Relaxed structures from a DFT study of As on O's site in ZnO (P63mc)

They can include metastable forms and reference structures, such as a clean host or a free molecule. Learned potentials proposed many of the starting structures, and made any amorphous part.

A periodic cell (AsO149Zn150, charge +1, net moment 2 μB), relaxed in HSE06:
300
Lattice="16.2469 0 0 -8.1234 14.0702 0 0 0 15.663" pbc="T T T"
Zn 3.281 1.886 0.034
Zn 6.509 1.881 0.002
Zn 9.74 1.882 0.003
Zn -1.66 4.721 0.045
Zn 1.648 4.713 0.034
Zn -3.263 7.514 0.006
Zn 0.001 7.518 0.004
Zn 3.257 7.512 0.001
Zn -4.873 10.303 0.006
Zn -1.62 10.321 0.001
Zn 1.627 10.323 0
Zn 4.874 10.31 0.003
Zn -6.489 13.088 0.045
Zn -3.237 13.128 0.005
Zn 0.005 13.133 0.001
Zn 3.248 13.132 0.004
Zn 12.962 1.905 0.052
Zn 6.505 13.09 0.051
O 0.001 1.878 1.969
O 3.253 1.876 2.009
O 6.502 1.878 1.982
O 9.749 1.878 1.983
O 12.996 1.879 2.017
O -1.63 4.696 2.016
O 1.625 4.695 2.009
O 4.876 4.693 1.975
O 8.121 4.691 1.977
O 11.367 4.693 1.975
O -3.255 7.506 1.985
O 0 7.511 1.984
O 3.252 7.507 1.982
O 6.497 7.504 1.977
O 9.745 7.504 1.976
O -4.876 10.314 1.986
O -1.623 10.32 1.984
O 1.627 10.321 1.983
O 4.875 10.319 1.983
O 8.122 10.313 1.975
O -6.497 13.126 2.016
O -3.244 13.131 1.985
O 0.003 13.135 1.983
O 3.25 13.134 1.983
O 6.499 13.131 2.017
Zn 1.622 0.94 2.617
Zn 4.887 0.933 2.611
Zn 8.124 0.939 2.61
Zn 11.361 0.933 2.618
Zn 14.63 0.944 2.623
Zn -0.001 3.749 2.618
Zn 3.261 3.76 2.611
Zn 6.499 3.755 2.607
Zn 9.743 3.756 2.607
Zn 12.981 3.765 2.619
Zn -1.625 6.585 2.613
Zn 1.625 6.581 2.611
Zn 4.876 6.567 2.606
Zn 8.121 6.566 2.602
Zn 11.366 6.569 2.607
Zn -3.247 9.383 2.61
Zn 0.002 9.388 2.61
Zn 3.249 9.382 2.61
Zn 6.498 9.376 2.607
Zn 9.746 9.375 2.607
Zn -4.859 12.186 2.613
Zn -1.618 12.194 2.61
Zn 1.624 12.195 2.611
Zn 4.863 12.188 2.617
Zn 8.125 12.176 2.619
O 1.619 0.941 4.614
O 4.884 0.933 4.591
O 8.124 0.938 4.593
O 11.364 0.934 4.597
O 14.627 0.942 4.619
O -0.001 3.747 4.614
O 3.258 3.758 4.589
O 6.498 3.753 4.59
O 9.745 3.753 4.59
O 12.985 3.759 4.596
O -1.625 6.58 4.593
O 1.624 6.578 4.591
O 4.873 6.567 4.59
O 8.121 6.566 4.587
O 11.37 6.568 4.59
O -3.247 9.383 4.592
O 0.002 9.385 4.593
O 3.249 9.382 4.593
O 6.497 9.379 4.591
O 9.747 9.379 4.59
O -4.863 12.189 4.593
O -1.62 12.195 4.593
O 1.625 12.195 4.593
O 4.865 12.191 4.597
O 8.122 12.182 4.595
Zn 0.001 1.878 5.243
Zn 3.268 1.883 5.19
Zn 6.503 1.879 5.216
Zn 9.742 1.881 5.218
Zn 12.98 1.884 5.197
Zn -1.64 4.706 5.19
Zn 1.639 4.704 5.19
Zn 4.881 4.695 5.221
Zn 8.12 4.693 5.214
Zn 11.36 4.698 5.222
Zn -3.256 7.509 5.215
Zn 0 7.514 5.219
Zn 3.253 7.508 5.217
Zn 6.498 7.502 5.214
Zn 9.744 7.503 5.214
Zn -4.874 10.312 5.215
Zn -1.624 10.32 5.216
Zn 1.625 10.32 5.217
Zn 4.874 10.313 5.218
Zn 8.122 10.305 5.222
Zn -6.494 13.113 5.19
Zn -3.242 13.13 5.218
Zn 0.001 13.133 5.217
Zn 3.244 13.13 5.224
Zn 6.496 13.115 5.197
O 3.279 1.889 7.177
O 6.503 1.88 7.201
O 9.742 1.881 7.203
O 12.97 1.89 7.185
O -1.654 4.713 7.176
O 1.65 4.711 7.177
O 4.875 4.692 7.206
O 8.119 4.692 7.199
O 11.364 4.695 7.205
O -3.259 7.509 7.198
O 0 7.507 7.203
O 3.254 7.508 7.201
O 6.497 7.502 7.199
O 9.743 7.503 7.198
O -4.876 10.31 7.198
O -1.623 10.32 7.201
O 1.625 10.321 7.202
O 4.874 10.313 7.203
O 8.122 10.311 7.205
O -6.495 13.098 7.176
O -3.247 13.133 7.203
O 0.001 13.133 7.202
O 3.25 13.134 7.209
O 6.496 13.104 7.185
O 0 1.878 7.281
Zn 1.697 0.895 7.72
Zn 14.555 0.901 7.728
Zn -0.003 3.838 7.719
Zn 4.89 0.936 7.825
Zn 8.122 0.937 7.822
Zn 11.354 0.938 7.826
Zn 3.255 3.756 7.827
Zn 6.499 3.755 7.826
Zn 9.74 3.757 7.825
Zn 12.986 3.762 7.823
Zn -1.633 6.587 7.82
Zn 1.63 6.583 7.825
Zn 4.875 6.567 7.826
Zn 8.121 6.566 7.823
Zn 11.366 6.571 7.825
Zn -3.247 9.383 7.819
Zn 0 9.385 7.826
Zn 3.246 9.381 7.822
Zn 6.498 9.373 7.825
Zn 9.748 9.375 7.825
Zn -4.861 12.178 7.82
Zn -1.621 12.194 7.826
Zn 1.622 12.194 7.827
Zn 4.864 12.18 7.827
Zn 8.125 12.182 7.823
O 1.671 0.905 9.725
O 14.582 0.917 9.744
O -0.008 3.811 9.725
O 4.877 0.933 9.811
O 8.121 0.937 9.807
O 11.368 0.939 9.814
Zn 0.009 1.883 9.837
O 3.23 3.742 9.819
O 6.489 3.753 9.812
O 9.744 3.756 9.811
O 13.001 3.751 9.814
O -1.627 6.581 9.804
O 1.621 6.572 9.812
O 4.869 6.56 9.812
O 8.119 6.565 9.807
O 11.369 6.566 9.81
O -3.245 9.384 9.802
O 0.002 9.385 9.812
O 3.246 9.381 9.807
O 6.5 9.378 9.811
O 9.744 9.38 9.81
O -4.863 12.187 9.803
O -1.62 12.195 9.812
O 1.627 12.197 9.814
O 4.871 12.192 9.815
O 8.123 12.202 9.815
Zn 3.258 1.868 10.437
Zn 6.501 1.878 10.427
Zn 9.738 1.882 10.423
Zn 12.985 1.881 10.427
Zn -1.636 4.712 10.432
Zn 1.621 4.703 10.436
Zn 4.865 4.686 10.437
Zn 8.116 4.692 10.432
Zn 11.367 4.694 10.436
Zn -3.258 7.512 10.425
Zn -0.004 7.513 10.434
Zn 3.251 7.507 10.427
Zn 6.496 7.499 10.432
Zn 9.742 7.503 10.432
Zn -4.873 10.31 10.425
Zn -1.625 10.319 10.432
Zn 1.625 10.32 10.432
Zn 4.873 10.309 10.424
Zn 8.122 10.314 10.436
Zn -6.486 13.115 10.434
Zn -3.244 13.127 10.434
Zn 0.001 13.134 10.432
Zn 3.246 13.132 10.434
Zn 6.496 13.122 10.427
As 0.005 1.881 12.358
O 3.31 1.855 12.431
O 6.515 1.885 12.413
O 9.715 1.891 12.411
O 12.915 1.877 12.426
O 1.632 4.749 12.431
O 4.852 4.679 12.424
O 8.109 4.693 12.417
O 11.358 4.69 12.422
O -1.718 4.827 12.415
O -3.288 7.536 12.409
O 0 7.524 12.426
O 3.263 7.515 12.413
O 6.492 7.494 12.418
O 9.733 7.498 12.417
O -4.868 10.272 12.409
O -1.621 10.321 12.42
O 1.631 10.324 12.42
O 4.87 10.287 12.411
O 8.115 10.311 12.423
O -6.427 12.987 12.416
O -3.232 13.123 12.426
O 0.008 13.136 12.42
O 3.25 13.134 12.429
O 6.46 13.072 12.427
Zn 6.489 3.758 13.043
Zn 9.731 3.764 13.044
Zn 4.873 6.557 13.043
Zn 8.115 6.564 13.045
Zn 11.358 6.57 13.04
Zn 0.006 9.401 13.049
Zn 3.244 9.376 13.05
Zn 6.5 9.362 13.044
Zn 9.742 9.37 13.04
Zn -1.604 12.19 13.049
Zn 1.619 12.191 13.049
Zn 4.942 0.923 13.059
Zn 8.115 0.936 13.05
Zn 11.276 0.933 13.057
Zn 3.232 3.742 13.059
Zn 12.984 3.771 13.056
Zn 1.644 6.632 13.058
Zn -1.667 6.681 13.065
Zn -3.241 9.387 13.054
Zn -4.797 12.105 13.066
Zn 4.823 12.119 13.057
Zn 8.134 12.179 13.057
Zn 1.902 0.698 13.151
Zn 14.234 0.722 13.211
Zn -0.076 4.121 13.155
O 4.883 0.935 15.041
O 8.126 0.937 15.033
O 11.374 0.942 15.038
O 3.241 3.748 15.043
O 6.495 3.75 15.029
O 9.744 3.752 15.03
O 12.997 3.756 15.042
O -1.628 6.583 15.046
O 1.625 6.576 15.04
O 4.87 6.566 15.029
O 8.119 6.565 15.031
O 11.372 6.57 15.028
O -3.243 9.384 15.037
O 0.004 9.388 15.033
O 3.249 9.385 15.033
O 6.495 9.379 15.03
O 9.75 9.38 15.028
O -4.861 12.184 15.047
O -1.616 12.195 15.033
O 1.63 12.198 15.033
O 4.877 12.196 15.037
O 8.126 12.195 15.042
O 1.663 0.907 15.092
O 14.591 0.922 15.095
O -0.009 3.801 15.091
Zn 0.015 1.884 15.64
Zn 4.877 4.693 15.654
Zn 8.118 4.692 15.656
Zn 11.358 4.7 15.655
Zn 6.496 7.501 15.656
Zn 9.743 7.503 15.654
Zn 8.123 10.303 15.655

A periodic cell (AsO149Zn150, charge +1, net moment 2 μB), relaxed in HSE06:
300
Lattice="16.2469 0 0 -8.1234 14.0702 0 0 0 15.663" pbc="T T T"
Zn 6.509 1.88 0.001
Zn 9.736 1.88 0.001
Zn -3.259 7.512 0.001
Zn -0.001 7.511 0
Zn 3.257 7.512 0.001
Zn -4.872 10.307 0.001
Zn -1.623 10.319 -0.001
Zn 1.622 10.319 -0.001
Zn 4.871 10.307 0.001
Zn -3.245 13.129 0
Zn -0.001 13.13 -0.001
Zn 3.243 13.129 0
Zn 3.301 1.902 0.069
Zn 12.945 1.902 0.069
Zn -1.674 4.722 0.07
Zn 1.673 4.722 0.07
Zn -6.496 13.074 0.069
Zn 6.495 13.074 0.069
O -0.001 1.876 1.977
O 3.263 1.881 2.031
O 6.501 1.878 1.981
O 9.744 1.878 1.981
O 12.983 1.881 2.031
O -1.637 4.7 2.031
O 1.636 4.7 2.031
O 4.881 4.695 1.976
O 8.123 4.691 1.979
O 11.364 4.695 1.976
O -3.253 7.506 1.981
O -0.001 7.509 1.979
O 3.252 7.506 1.981
O 6.498 7.504 1.979
O 9.747 7.504 1.979
O -4.874 10.315 1.981
O -1.626 10.318 1.981
O 1.625 10.318 1.981
O 4.873 10.315 1.981
O 8.123 10.309 1.976
O -6.497 13.118 2.031
O -3.246 13.13 1.979
O -0.001 13.133 1.981
O 3.245 13.13 1.979
O 6.496 13.118 2.031
Zn 1.622 0.939 2.613
Zn 4.894 0.927 2.622
Zn 8.123 0.937 2.612
Zn 11.352 0.927 2.622
Zn 14.623 0.939 2.613
Zn -0.001 3.75 2.613
Zn 3.271 3.765 2.63
Zn 6.502 3.754 2.611
Zn 9.743 3.754 2.611
Zn 12.974 3.765 2.63
Zn -1.626 6.589 2.622
Zn 1.625 6.589 2.622
Zn 4.877 6.569 2.611
Zn 8.123 6.566 2.606
Zn 11.369 6.569 2.611
Zn -3.249 9.381 2.612
Zn -0.001 9.385 2.611
Zn 3.247 9.381 2.612
Zn 6.497 9.376 2.61
Zn 9.748 9.376 2.61
Zn -4.855 12.182 2.622
Zn -1.621 12.192 2.611
Zn 1.62 12.192 2.611
Zn 4.854 12.182 2.622
Zn 8.123 12.169 2.63
O 1.627 0.936 4.603
O 4.889 0.929 4.598
O 8.123 0.937 4.594
O 11.357 0.929 4.598
O 14.619 0.936 4.604
O -0.001 3.755 4.604
O 3.264 3.761 4.601
O 6.5 3.752 4.593
O 9.746 3.752 4.593
O 12.982 3.761 4.601
O -1.625 6.584 4.598
O 1.624 6.584 4.598
O 4.874 6.568 4.593
O 8.123 6.566 4.59
O 11.371 6.568 4.593
O -3.249 9.381 4.594
O -0.001 9.384 4.593
O 3.248 9.381 4.594
O 6.497 9.379 4.593
O 9.748 9.379 4.593
O -4.859 12.186 4.598
O -1.622 12.193 4.593
O 1.621 12.193 4.593
O 4.858 12.186 4.598
O 8.123 12.177 4.601
Zn -0.001 1.876 5.208
Zn 3.268 1.881 5.19
Zn 6.505 1.879 5.224
Zn 9.741 1.879 5.224
Zn 12.977 1.881 5.19
Zn -1.639 4.705 5.19
Zn 1.638 4.705 5.19
Zn 4.886 4.697 5.23
Zn 8.123 4.692 5.218
Zn 11.36 4.697 5.23
Zn -3.256 7.508 5.224
Zn -0.001 7.514 5.229
Zn 3.255 7.508 5.224
Zn 6.5 7.503 5.218
Zn 9.746 7.503 5.218
Zn -4.874 10.311 5.224
Zn -1.625 10.319 5.219
Zn 1.624 10.319 5.219
Zn 4.873 10.311 5.224
Zn 8.123 10.304 5.23
Zn -6.494 13.113 5.19
Zn -3.242 13.128 5.228
Zn -0.001 13.132 5.219
Zn 3.24 13.128 5.229
Zn 6.493 13.113 5.19
O -0.001 1.876 7.214
O 3.281 1.891 7.172
O 6.504 1.879 7.208
O 9.742 1.879 7.208
O 12.964 1.891 7.172
O -1.654 4.711 7.172
O 1.653 4.711 7.172
O 4.88 4.694 7.212
O 8.123 4.692 7.202
O 11.366 4.694 7.212
O -3.256 7.508 7.208
O -0.001 7.505 7.212
O 3.254 7.508 7.208
O 6.499 7.503 7.202
O 9.746 7.503 7.202
O -4.875 10.312 7.208
O -1.624 10.319 7.204
O 1.623 10.319 7.204
O 4.873 10.312 7.208
O 8.123 10.311 7.212
O -6.496 13.097 7.172
O -3.249 13.132 7.212
O -0.001 13.131 7.204
O 3.248 13.132 7.212
O 6.495 13.097 7.172
Zn 1.674 0.909 7.703
Zn 14.572 0.909 7.703
Zn -0.001 3.81 7.703
Zn 4.884 0.939 7.827
Zn 8.123 0.935 7.825
Zn 11.362 0.939 7.827
Zn 3.254 3.755 7.822
Zn 6.502 3.755 7.829
Zn 9.743 3.755 7.829
Zn 12.992 3.755 7.822
Zn -1.631 6.575 7.827
Zn 1.63 6.575 7.827
Zn 4.878 6.569 7.829
Zn 8.123 6.566 7.824
Zn 11.368 6.569 7.829
Zn -3.247 9.382 7.825
Zn -0.001 9.383 7.829
Zn 3.246 9.382 7.825
Zn 6.498 9.375 7.829
Zn 9.748 9.375 7.829
Zn -4.87 12.185 7.827
Zn -1.623 12.193 7.829
Zn 1.621 12.193 7.829
Zn 4.869 12.185 7.827
Zn 8.123 12.188 7.822
O 1.687 0.902 9.681
O 14.559 0.902 9.681
O -0.001 3.824 9.681
O 4.879 0.938 9.817
O 8.123 0.936 9.811
O 11.366 0.938 9.817
O 3.238 3.746 9.82
O 13.008 3.746 9.82
O 6.496 3.756 9.816
O 9.749 3.756 9.816
O -1.628 6.571 9.817
O 1.627 6.572 9.817
O 4.876 6.563 9.816
O 8.123 6.566 9.81
O 11.37 6.563 9.816
O -3.248 9.382 9.811
O -0.001 9.382 9.816
O 3.247 9.382 9.811
O 6.502 9.38 9.816
O 9.743 9.38 9.816
O -4.871 12.189 9.817
O -1.624 12.194 9.816
O 1.623 12.194 9.816
O 4.87 12.189 9.817
O 8.123 12.207 9.819
Zn -0.001 1.876 9.967
Zn 3.242 1.864 10.414
Zn 6.504 1.881 10.424
Zn 9.742 1.881 10.424
Zn 13.003 1.864 10.414
Zn -1.612 4.69 10.414
Zn 1.61 4.691 10.414
Zn 4.869 4.688 10.434
Zn 8.123 4.694 10.433
Zn 11.377 4.688 10.434
Zn -3.257 7.507 10.424
Zn -0.001 7.507 10.43
Zn 3.256 7.507 10.424
Zn 6.501 7.502 10.433
Zn 9.744 7.502 10.433
Zn -4.876 10.311 10.424
Zn -1.626 10.318 10.433
Zn 1.624 10.318 10.433
Zn 4.874 10.311 10.424
Zn 8.123 10.324 10.434
Zn -6.492 13.144 10.414
Zn -3.247 13.131 10.43
Zn -0.001 13.133 10.433
Zn 3.246 13.131 10.43
Zn 6.491 13.144 10.414
As -0.002 1.878 12.329
O 3.293 1.866 12.426
O 6.518 1.889 12.414
O 9.727 1.889 12.414
O 12.952 1.866 12.426
O -1.639 4.734 12.426
O 1.638 4.735 12.426
O 4.865 4.685 12.425
O 8.123 4.695 12.42
O 11.381 4.685 12.425
O -3.271 7.516 12.414
O -0.001 7.507 12.427
O 3.27 7.516 12.414
O 6.503 7.502 12.42
O 9.743 7.502 12.42
O -4.876 10.295 12.414
O -1.627 10.317 12.422
O 1.626 10.317 12.422
O 4.874 10.294 12.414
O 8.123 10.328 12.425
O -6.468 13.099 12.426
O -3.247 13.131 12.427
O -0.001 13.134 12.422
O 3.246 13.131 12.427
O 6.467 13.099 12.426
Zn 4.948 0.931 13.05
Zn 8.123 0.936 13.047
Zn 6.502 3.762 13.044
Zn 9.744 3.763 13.044
Zn 4.884 6.564 13.044
Zn 8.123 6.566 13.048
Zn 11.361 6.564 13.044
Zn -3.248 9.382 13.047
Zn -0.001 9.391 13.047
Zn 3.247 9.382 13.047
Zn 6.505 9.372 13.044
Zn 9.74 9.372 13.044
Zn -4.831 12.134 13.05
Zn 4.83 12.133 13.05
Zn -1.616 12.189 13.047
Zn 1.614 12.189 13.047
Zn 11.297 0.931 13.05
Zn 3.251 3.754 13.061
Zn 12.994 3.754 13.061
Zn -1.657 6.635 13.05
Zn 1.655 6.635 13.05
Zn 8.123 12.191 13.061
Zn 1.967 0.74 13.264
Zn 14.277 0.739 13.264
Zn -0.001 4.151 13.265
O 4.877 0.939 15.033
O 8.123 0.935 15.031
O 11.368 0.939 15.033
O 3.248 3.752 15.045
O 6.5 3.751 15.029
O 9.746 3.751 15.029
O 12.997 3.752 15.045
O -1.628 6.569 15.033
O 1.627 6.569 15.033
O 4.873 6.568 15.029
O 8.123 6.566 15.034
O 11.373 6.568 15.029
O -3.247 9.382 15.031
O -0.001 9.381 15.031
O 3.246 9.382 15.031
O 6.496 9.38 15.029
O 9.75 9.38 15.029
O -4.874 12.19 15.033
O -1.625 12.194 15.031
O 1.624 12.194 15.031
O 4.872 12.19 15.033
O 8.123 12.195 15.045
O 1.675 0.909 15.158
O 14.57 0.909 15.158
O -0.001 3.811 15.158
Zn -0.001 1.876 15.644
Zn 4.888 4.699 15.658
Zn 8.123 4.692 15.659
Zn 11.358 4.699 15.658
Zn 6.5 7.503 15.659
Zn 9.746 7.503 15.659
Zn 8.123 10.302 15.658

A periodic cell (AsO149Zn150, net moment 1 μB), relaxed in HSE06:
300
Lattice="16.2469 0 0 -8.1234 14.0702 0 0 0 15.663" pbc="T T T"
Zn 12.938 1.89 0.002
Zn 11.35 4.694 -0.001
Zn -1.698 4.769 0.009
Zn -3.26 7.498 0.002
Zn 9.739 7.484 -0.001
Zn -4.842 10.215 0.009
Zn 8.106 10.263 0.001
Zn -0.231 2.091 0.139
Zn -6.425 12.825 0.141
Zn 3.573 2.059 0.171
O 6.503 1.873 1.983
O 9.741 1.878 1.982
O 12.973 1.881 1.988
O -1.648 4.71 1.994
O 1.619 4.696 1.985
O 4.873 4.696 1.983
O 8.117 4.687 1.983
O 11.359 4.69 1.985
O -3.26 7.499 1.986
O -0.005 7.508 1.977
O 3.251 7.508 1.978
O 6.497 7.497 1.982
O 9.741 7.493 1.984
O -4.869 10.289 1.994
O -1.624 10.312 1.977
O 1.626 10.319 1.982
O 4.873 10.316 1.978
O 8.115 10.296 1.988
O -3.247 13.125 1.985
O 0.004 13.132 1.978
O 3.247 13.133 1.978
O 6.498 13.132 1.988
O -0.074 1.925 2.103
O 3.299 1.905 2.083
O -6.493 13.045 2.104
Zn 1.602 0.926 2.522
Zn 8.129 0.931 2.612
Zn 11.356 0.933 2.612
Zn 14.574 0.924 2.647
Zn 6.495 3.75 2.609
Zn 9.74 3.751 2.613
Zn 12.983 3.755 2.613
Zn -1.629 6.584 2.617
Zn 1.622 6.58 2.598
Zn 4.871 6.575 2.612
Zn 8.118 6.561 2.613
Zn 11.366 6.563 2.614
Zn -3.237 9.368 2.617
Zn 0.003 9.382 2.605
Zn 3.249 9.383 2.606
Zn 6.486 9.369 2.612
Zn 9.744 9.368 2.612
Zn -1.613 12.185 2.598
Zn 1.627 12.193 2.606
Zn 4.867 12.191 2.598
Zn 8.086 12.161 2.647
Zn 4.912 0.907 2.657
Zn -0.016 3.809 2.658
Zn 3.241 3.8 2.656
Zn -4.832 12.153 2.658
O 1.621 0.936 4.55
O 4.886 0.93 4.625
O 8.124 0.934 4.594
O 11.362 0.934 4.595
O 14.599 0.931 4.624
O 9.742 3.75 4.597
O -0.007 3.775 4.63
O 3.248 3.767 4.625
O 6.498 3.752 4.591
O 12.986 3.755 4.595
O -1.627 6.575 4.598
O 1.624 6.579 4.583
O 4.871 6.569 4.594
O 8.118 6.563 4.597
O 11.369 6.565 4.598
O -3.244 9.375 4.598
O 0.001 9.381 4.59
O 3.248 9.381 4.592
O 6.49 9.373 4.595
O 9.745 9.369 4.595
O -4.858 12.177 4.631
O -1.614 12.187 4.583
O 1.624 12.193 4.591
O 4.862 12.187 4.584
O 8.106 12.178 4.624
Zn 0.001 1.873 5.183
Zn 3.236 1.869 5.191
Zn 6.51 1.882 5.225
Zn 9.744 1.875 5.225
Zn 12.978 1.883 5.223
Zn -1.646 4.701 5.225
Zn 1.621 4.713 5.225
Zn 4.885 4.697 5.225
Zn 8.121 4.689 5.224
Zn 11.363 4.69 5.225
Zn -3.254 7.502 5.227
Zn -0.001 7.509 5.221
Zn 3.247 7.508 5.22
Zn 6.495 7.502 5.225
Zn 9.743 7.496 5.225
Zn -4.875 10.295 5.226
Zn -1.621 10.316 5.221
Zn 1.624 10.318 5.218
Zn 4.87 10.317 5.221
Zn 8.119 10.298 5.224
Zn -6.501 13.135 5.183
Zn -3.231 13.118 5.226
Zn 0.003 13.129 5.22
Zn 3.246 13.13 5.221
Zn 6.479 13.121 5.221
O -0.006 1.878 7.181
O 3.252 1.878 7.186
O 6.511 1.883 7.203
O 9.746 1.876 7.208
O 12.98 1.884 7.202
O -1.643 4.699 7.203
O 1.624 4.708 7.198
O 4.886 4.698 7.203
O 8.122 4.69 7.207
O 11.365 4.691 7.207
O -3.253 7.502 7.208
O -0.001 7.507 7.204
O 3.249 7.507 7.205
O 6.497 7.503 7.208
O 9.744 7.498 7.207
O -4.876 10.298 7.203
O -1.623 10.316 7.204
O 1.625 10.318 7.203
O 4.872 10.318 7.205
O 8.121 10.3 7.202
O -6.5 13.127 7.182
O -3.234 13.122 7.199
O 0.002 13.131 7.205
O 3.248 13.131 7.205
O 6.483 13.124 7.196
Zn 1.621 0.936 7.786
Zn 4.885 0.932 7.789
Zn 8.125 0.934 7.835
Zn 11.368 0.935 7.835
Zn 14.608 0.934 7.787
Zn -0.006 3.765 7.785
Zn 3.249 3.765 7.789
Zn 6.5 3.753 7.837
Zn 9.745 3.751 7.833
Zn 12.989 3.754 7.835
Zn -1.626 6.571 7.833
Zn 1.623 6.576 7.839
Zn 4.871 6.57 7.835
Zn 8.12 6.564 7.833
Zn 11.37 6.565 7.833
Zn -3.246 9.377 7.833
Zn 0.001 9.381 7.831
Zn 3.248 9.382 7.831
Zn 6.494 9.378 7.835
Zn 9.745 9.372 7.835
Zn -4.867 12.183 7.785
Zn -1.617 12.189 7.839
Zn 1.625 12.193 7.831
Zn 4.868 12.191 7.839
Zn 8.113 12.185 7.787
O 1.624 0.938 9.782
O 4.903 0.922 9.769
O 8.127 0.935 9.818
O 11.369 0.936 9.818
O 14.594 0.924 9.767
O -0.003 3.786 9.764
O 3.249 3.785 9.769
O 6.496 3.751 9.82
O 9.745 3.752 9.817
O 12.995 3.752 9.817
O -1.625 6.573 9.815
O 1.624 6.573 9.82
O 4.873 6.571 9.818
O 8.122 6.564 9.817
O 11.369 6.564 9.816
O -3.244 9.377 9.815
O 0.002 9.382 9.815
O 3.25 9.383 9.815
O 6.495 9.379 9.818
O 9.746 9.379 9.817
O -4.847 12.175 9.765
O -1.619 12.191 9.82
O 1.627 12.194 9.815
O 4.873 12.194 9.822
O 8.097 12.177 9.767
Zn -0.039 1.9 10.312
Zn 3.286 1.897 10.308
Zn -6.497 13.088 10.313
Zn 6.5 1.871 10.438
Zn 9.749 1.877 10.438
Zn 12.997 1.874 10.439
Zn -1.626 4.694 10.434
Zn 1.621 4.69 10.431
Zn 4.87 4.694 10.438
Zn 8.121 4.689 10.442
Zn 11.371 4.689 10.442
Zn -3.253 7.503 10.437
Zn -0.001 7.507 10.442
Zn 3.248 7.508 10.442
Zn 6.499 7.505 10.439
Zn 9.746 7.504 10.442
Zn -4.871 10.316 10.434
Zn -1.623 10.316 10.442
Zn 1.626 10.319 10.439
Zn 4.874 10.32 10.443
Zn 8.121 10.32 10.439
Zn -3.251 13.129 10.431
Zn 0.003 13.129 10.442
Zn 3.251 13.131 10.443
Zn 6.504 13.136 10.437
O -0.059 1.919 12.274
O 3.318 1.916 12.274
O -6.491 13.061 12.275
O 6.504 1.873 12.424
O 9.75 1.876 12.422
O 12.997 1.878 12.423
O -1.633 4.697 12.416
O 1.623 4.68 12.422
O 4.873 4.695 12.425
O 8.12 4.688 12.427
O 11.368 4.69 12.426
O -3.254 7.502 12.419
O 0.003 7.505 12.426
O 3.245 7.508 12.427
O 6.499 7.506 12.423
O 9.745 7.501 12.426
O -4.872 10.309 12.416
O -1.622 10.32 12.426
O 1.627 10.32 12.423
O 4.876 10.327 12.428
O 8.124 10.318 12.424
O -3.258 13.136 12.422
O 0.001 13.127 12.426
O 3.258 13.13 12.428
O 6.521 13.145 12.428
Zn 1.633 0.944 12.653
Zn 4.856 0.946 13.03
Zn 8.127 0.933 13.037
Zn 11.377 0.938 13.04
Zn 14.648 0.961 13.046
Zn -0.009 3.734 13.044
Zn 3.247 3.732 13.03
Zn 6.493 3.749 13.042
Zn 9.745 3.75 13.045
Zn 12.998 3.754 13.044
Zn -1.626 6.569 13.039
Zn 1.624 6.557 13.048
Zn 4.872 6.572 13.037
Zn 8.12 6.566 13.045
Zn 11.372 6.566 13.046
Zn -3.248 9.378 13.039
Zn 0.003 9.382 13.048
Zn 3.252 9.385 13.047
Zn 6.5 9.384 13.041
Zn 9.75 9.38 13.044
Zn -4.893 12.196 13.043
Zn -1.633 12.198 13.048
Zn 1.631 12.194 13.047
Zn 8.156 12.206 13.046
Zn 4.895 12.206 13.051
As 1.606 0.928 14.979
O 4.945 0.945 15.032
O 8.151 0.925 15.024
O 11.353 0.931 15.027
O 14.561 0.968 15.042
O 9.737 3.749 15.033
O 3.29 3.805 15.033
O 6.499 3.753 15.037
O 12.972 3.764 15.036
O -0.08 3.888 15.027
O -1.635 6.611 15.023
O 1.63 6.569 15.036
O 4.876 6.595 15.025
O 8.115 6.56 15.033
O 11.366 6.563 15.034
O -3.215 9.349 15.023
O 0.011 9.386 15.033
O 3.254 9.39 15.033
O 6.483 9.368 15.027
O 9.745 9.354 15.037
O -4.796 12.058 15.027
O 8.121 12.131 15.043
O -1.618 12.197 15.035
O 1.636 12.193 15.033
O 4.897 12.208 15.039
Zn 0.004 7.51 15.65
Zn -1.617 10.319 15.65
Zn 6.575 1.88 15.661
Zn 9.752 1.877 15.661
Zn 1.611 4.685 15.654
Zn 8.125 4.692 15.661
Zn 4.914 4.752 15.661
Zn 3.245 7.517 15.653
Zn 6.501 7.508 15.66
Zn 1.63 10.321 15.658
Zn 4.877 10.331 15.653
Zn -3.259 13.123 15.654
Zn 0.01 13.122 15.653
Zn 3.262 13.129 15.653
Zn 6.533 13.153 15.659
